Relaxed structures: Fd-3m LaRh2(110) on Pnma Ru2Si(010)

1 cell of LaRh2(110) on 1 of Ru2Si(010), with [1-10] along [100]; the film is strained by −2.5% and −3.2% in the plane and +3.1% along its normal. The learned potential PET-MAD placed the film on the substrate, for up to three pairs of terminations. DFT then relaxed up to 6 Å on each side of the interface, with the rest of the substrate held and the rest of the film rigid, and the same atoms of each slab alone.

The interface (10 La, 20 Rh, 24 Ru and 12 Si atoms), relaxed in r2SCAN+rVV10:
66
Lattice="5.2604 0 0 0 7.3835 0 0 0 38.4" pbc="T T F"
Si 1.03 0.624 7.177
Ru 3.557 0.62 7.161
Ru 0.928 3.071 7.16
Si 3.659 3.068 7.177
Ru 2.707 5.284 7.263
Ru 0.078 5.795 7.262
Ru 4.405 4.209 9.137
Si 1.564 4.337 9.133
Si 4.193 6.739 9.133
Ru 1.772 6.87 9.14
Ru 5.183 1.59 9.215
Ru 2.554 2.105 9.215
Ru 2.728 5.239 11.146
Ru 0.098 5.837 11.145
Ru 3.495 0.469 11.17
Si 1.075 0.735 11.16
Si 3.705 2.959 11.159
Ru 0.864 3.223 11.169
Ru 4.405 4.149 13.145
Si 1.596 4.423 13.149
Si 4.225 6.648 13.145
Ru 1.778 6.919 13.142
Ru 5.188 1.559 13.178
Ru 2.558 2.13 13.181
Ru 2.766 5.282 15.076
Ru 0.138 5.787 15.063
Ru 3.515 0.459 15.166
Si 1.09 0.708 15.18
Si 3.717 2.985 15.192
Ru 0.884 3.23 15.176
Ru 5.188 1.607 17.103
Ru 2.559 2.074 17.112
Si 1.822 4.372 17.104
Si 4.452 6.697 17.076
Ru 1.747 6.776 17.147
Ru 4.386 4.302 17.159
Rh 3.489 0.226 18.966
Rh 0.839 3.408 18.97
Rh 2.112 5.563 19.922
La 0.829 0.724 19.953
La 3.457 2.902 19.958
Rh 4.743 5.447 19.973
Rh 0.862 3.747 21.574
Rh 3.472 7.261 21.573
Rh 2.181 1.814 22.843
Rh 4.812 1.81 22.834
La 3.503 4.537 22.856
La 0.87 6.467 22.859
Rh 0.872 3.655 24.289
Rh 3.501 7.349 24.28
La 0.874 0.859 25.672
La 3.501 2.758 25.676
Rh 2.19 5.502 25.675
Rh 4.816 5.505 25.672
Rh 3.503 0.001 27.062
Rh 0.869 3.62 27.058
La 3.5 4.529 28.392
La 0.868 6.472 28.388
Rh 2.188 1.814 28.546
Rh 4.819 1.811 28.552
Rh 0.875 3.679 29.849
Rh 3.5 7.324 29.841
Rh 2.222 5.479 31.137
Rh 4.851 5.527 31.13
La 0.885 0.588 31.309
La 3.51 3.045 31.331

The slab of Pnma Ru2Si(010) alone (24 Ru and 12 Si atoms), relaxed in r2SCAN+rVV10:
36
Lattice="5.2604 0 0 0 7.3835 0 0 0 23.04" pbc="T T F"
Si 1.03 0.624 6.54
Ru 3.557 0.62 6.524
Ru 0.928 3.071 6.524
Si 3.659 3.068 6.541
Ru 2.707 5.284 6.627
Ru 0.078 5.795 6.626
Ru 4.405 4.209 8.501
Si 1.564 4.337 8.496
Si 4.193 6.739 8.497
Ru 1.772 6.87 8.504
Ru 5.183 1.59 8.578
Ru 2.554 2.105 8.578
Ru 3.495 0.469 10.534
Si 1.075 0.735 10.523
Si 3.705 2.959 10.523
Ru 0.864 3.223 10.533
Ru 2.728 5.239 10.509
Ru 0.098 5.837 10.509
Ru 5.193 1.561 12.529
Ru 2.563 2.131 12.529
Ru 4.406 4.17 12.518
Si 1.597 4.42 12.515
Si 4.228 6.656 12.516
Ru 1.776 6.906 12.518
Ru 3.512 0.491 14.535
Si 1.088 0.669 14.539
Si 3.718 3.024 14.538
Ru 0.882 3.201 14.535
Ru 2.707 5.277 14.476
Ru 0.076 5.799 14.476
Ru 5.222 1.608 16.415
Ru 2.592 2.084 16.415
Si 1.624 4.295 16.526
Ru 4.34 4.313 16.512
Ru 1.709 6.763 16.513
Si 4.254 6.781 16.526

The strained slab of Fd-3m LaRh2(110) alone (10 La and 20 Rh atoms), relaxed in r2SCAN+rVV10:
30
Lattice="5.2604 0 0 0 7.3835 0 0 0 25.6" pbc="T T F"
Rh 3.525 0.119 6.603
Rh 0.894 3.484 6.605
La 0.891 0.701 7.334
La 3.521 2.901 7.337
Rh 2.204 5.496 7.877
Rh 4.836 5.493 7.879
Rh 0.893 3.607 9.199
Rh 3.522 7.38 9.198
Rh 2.208 1.803 10.502
Rh 4.837 1.804 10.502
La 3.523 4.51 10.481
La 0.893 6.477 10.479
Rh 0.894 3.646 11.939
Rh 3.523 7.34 11.93
La 0.896 0.849 13.323
La 3.523 2.749 13.327
Rh 2.212 5.492 13.325
Rh 4.838 5.495 13.323
Rh 0.892 3.61 14.708
Rh 3.525 7.375 14.713
La 3.523 4.519 16.043
La 0.89 6.463 16.038
Rh 2.21 1.804 16.196
Rh 4.841 1.802 16.203
Rh 0.898 3.669 17.499
Rh 3.523 7.314 17.492
Rh 2.244 5.47 18.787
Rh 4.874 5.517 18.781
La 0.907 0.579 18.959
La 3.532 3.035 18.981

The interface (10 La, 20 Rh, 24 Ru and 12 Si atoms), relaxed in r2SCAN+rVV10:
66
Lattice="5.2604 0 0 0 7.3835 0 0 0 38.4" pbc="T T F"
Si 1.03 0.624 6.843
Ru 3.557 0.62 6.827
Ru 0.928 3.071 6.826
Si 3.659 3.068 6.843
Ru 2.707 5.284 6.93
Ru 0.078 5.795 6.929
Ru 4.405 4.209 8.804
Si 1.564 4.337 8.799
Si 4.193 6.739 8.799
Ru 1.772 6.87 8.806
Ru 5.183 1.59 8.881
Ru 2.554 2.105 8.881
Ru 3.495 0.469 10.836
Si 1.075 0.735 10.826
Si 3.705 2.959 10.826
Ru 0.864 3.223 10.836
Ru 2.728 5.239 10.812
Ru 0.098 5.837 10.811
Ru 5.194 1.562 12.811
Ru 2.548 2.117 12.803
Ru 4.411 4.186 12.827
Si 1.597 4.406 12.819
Si 4.224 6.671 12.85
Ru 1.772 6.889 12.824
Ru 3.51 0.543 14.849
Si 1.082 0.691 14.82
Si 3.684 2.949 14.77
Ru 0.873 3.171 14.848
Ru 2.683 5.256 14.797
Ru 0.072 5.817 14.844
Ru 0.015 1.559 16.816
Ru 4.199 4.163 16.76
Si 1.531 4.3 16.808
Si 4.229 6.764 16.8
Ru 1.843 6.889 16.795
Ru 2.603 2.102 17.012
Rh 0.277 5.69 18.446
Rh 3.889 0.469 19.032
Rh 1.295 0.693 19.104
La 5.223 2.994 19.441
La 2.769 5.188 19.532
Rh 2.655 2.223 20.864
Rh 0.047 6.253 20.942
Rh 1.347 4.236 22.168
Rh 3.98 4.244 22.201
La 0.033 1.498 22.28
La 2.664 7.015 22.265
Rh 2.662 2.434 23.647
Rh 0.048 6.07 23.635
Rh 1.353 0.555 25.022
Rh 3.979 0.558 25.02
La 0.037 3.295 25.02
La 2.664 5.195 25.024
Rh 2.666 2.429 26.403
Rh 0.034 6.059 26.365
La 0.03 1.533 27.766
La 2.662 6.932 27.82
Rh 1.348 4.242 27.868
Rh 3.979 4.247 27.873
Rh 0.038 6.122 29.093
Rh 2.663 2.418 29.207
Rh 3.958 0.546 30.455
Rh 1.358 0.561 30.461
La 0.03 3.039 30.773
La 2.657 5.372 30.905
Rh 0.038 5.817 31.625

The strained slab of Fd-3m LaRh2(110) alone (10 La and 20 Rh atoms), relaxed in r2SCAN+rVV10:
30
Lattice="5.2604 0 0 0 7.3835 0 0 0 26.88" pbc="T T F"
Rh 0.006 5.743 6.816
La 2.626 5.359 7.598
La 5.258 3.051 7.715
Rh 1.31 0.538 7.996
Rh 3.93 0.52 7.992
Rh 2.632 2.418 9.238
Rh 0.001 6.09 9.374
Rh 1.317 4.239 10.598
Rh 3.951 4.237 10.598
La 0.003 1.514 10.68
La 2.633 6.954 10.668
Rh 2.633 2.417 12.041
Rh 0.002 6.088 12.053
Rh 1.321 0.549 13.449
Rh 3.947 0.552 13.447
La 0.005 3.289 13.447
La 2.632 5.189 13.451
Rh 2.633 2.423 14.83
Rh 0.002 6.053 14.792
La 5.258 1.527 16.192
La 2.63 6.926 16.247
Rh 1.315 4.236 16.295
Rh 3.947 4.241 16.3
Rh 0.006 6.117 17.52
Rh 2.631 2.413 17.634
Rh 3.926 0.54 18.881
Rh 1.326 0.555 18.888
La 5.258 3.033 19.2
La 2.625 5.366 19.332
Rh 0.005 5.811 20.052

The interface (10 La, 20 Rh, 24 Ru and 12 Si atoms), relaxed in r2SCAN+rVV10:
66
Lattice="5.2604 0 0 0 7.3835 0 0 0 38.4" pbc="T T F"
Si 1.03 0.624 7.036
Ru 3.557 0.62 7.02
Ru 0.928 3.071 7.019
Si 3.659 3.068 7.036
Ru 2.707 5.284 7.123
Ru 0.078 5.795 7.122
Ru 4.405 4.209 8.997
Si 1.564 4.337 8.992
Si 4.193 6.739 8.992
Ru 1.772 6.87 8.999
Ru 5.183 1.59 9.074
Ru 2.554 2.105 9.074
Ru 3.495 0.469 11.029
Si 1.075 0.735 11.019
Si 3.705 2.959 11.019
Ru 0.864 3.223 11.029
Ru 2.728 5.239 11.005
Ru 0.098 5.837 11.004
Ru 5.198 1.572 13.032
Ru 2.568 2.119 13.031
Ru 4.395 4.223 13.01
Si 1.605 4.404 13.02
Si 4.235 6.67 13.02
Ru 1.764 6.852 13.01
Si 1.126 0.688 14.941
Si 3.756 3.003 14.94
Ru 3.515 0.44 15.02
Ru 0.885 3.251 15.02
Ru 2.753 5.28 15.077
Ru 0.123 5.794 15.078
Ru 5.07 1.495 16.794
Ru 2.44 2.195 16.794
Si 1.508 4.59 17.002
Si 4.138 6.483 17.002
Ru 4.288 4.012 17.14
Ru 1.658 7.061 17.142
Rh 2.892 5.474 18.951
Rh 0.262 5.597 18.95
La 4.104 0.902 19.373
La 1.474 2.785 19.372
Rh 4.235 3.762 20.57
Rh 1.605 7.308 20.57
Rh 0.293 1.831 22.004
Rh 2.923 1.855 22.005
La 1.642 4.616 21.968
La 4.272 6.45 21.966
Rh 4.259 3.722 23.329
Rh 1.629 7.347 23.328
La 4.259 0.889 24.74
La 1.625 2.789 24.744
Rh 0.315 5.532 24.742
Rh 2.94 5.535 24.74
Rh 4.255 3.688 26.129
Rh 1.627 7.378 26.138
Rh 0.307 1.84 27.562
Rh 2.94 1.845 27.566
La 1.621 4.527 27.582
La 4.251 6.539 27.581
Rh 1.624 0.037 28.885
Rh 4.256 3.648 28.887
Rh 0.308 5.537 30.184
Rh 2.935 5.53 30.181
La 4.253 0.719 30.756
La 1.622 2.96 30.756
Rh 1.629 0.135 31.447
Rh 4.254 3.554 31.445

The strained slab of Fd-3m LaRh2(110) alone (10 La and 20 Rh atoms), relaxed in r2SCAN+rVV10:
30
Lattice="5.2604 0 0 0 7.3835 0 0 0 25.6" pbc="T T F"
La 4.536 0.633 6.67
La 1.907 3.059 6.662
Rh 0.744 5.273 6.824
Rh 3.375 5.797 6.825
Rh 1.703 0.003 8.105
Rh 4.334 3.68 8.102
Rh 0.327 1.821 9.426
Rh 2.958 1.863 9.425
La 1.663 4.568 9.586
La 4.293 6.495 9.585
Rh 1.661 0.009 10.869
Rh 4.291 3.674 10.87
La 4.297 0.889 12.285
La 1.663 2.788 12.289
Rh 0.352 5.532 12.288
Rh 2.978 5.535 12.285
Rh 4.293 3.688 13.674
Rh 1.664 7.377 13.683
Rh 0.345 1.84 15.107
Rh 2.977 1.845 15.111
La 1.658 4.527 15.127
La 4.289 6.538 15.126
Rh 1.662 0.037 16.43
Rh 4.294 3.647 16.432
Rh 0.345 5.536 17.729
Rh 2.972 5.53 17.726
La 4.291 0.719 18.301
La 1.66 2.96 18.302
Rh 1.667 0.135 18.992
Rh 4.292 3.553 18.99
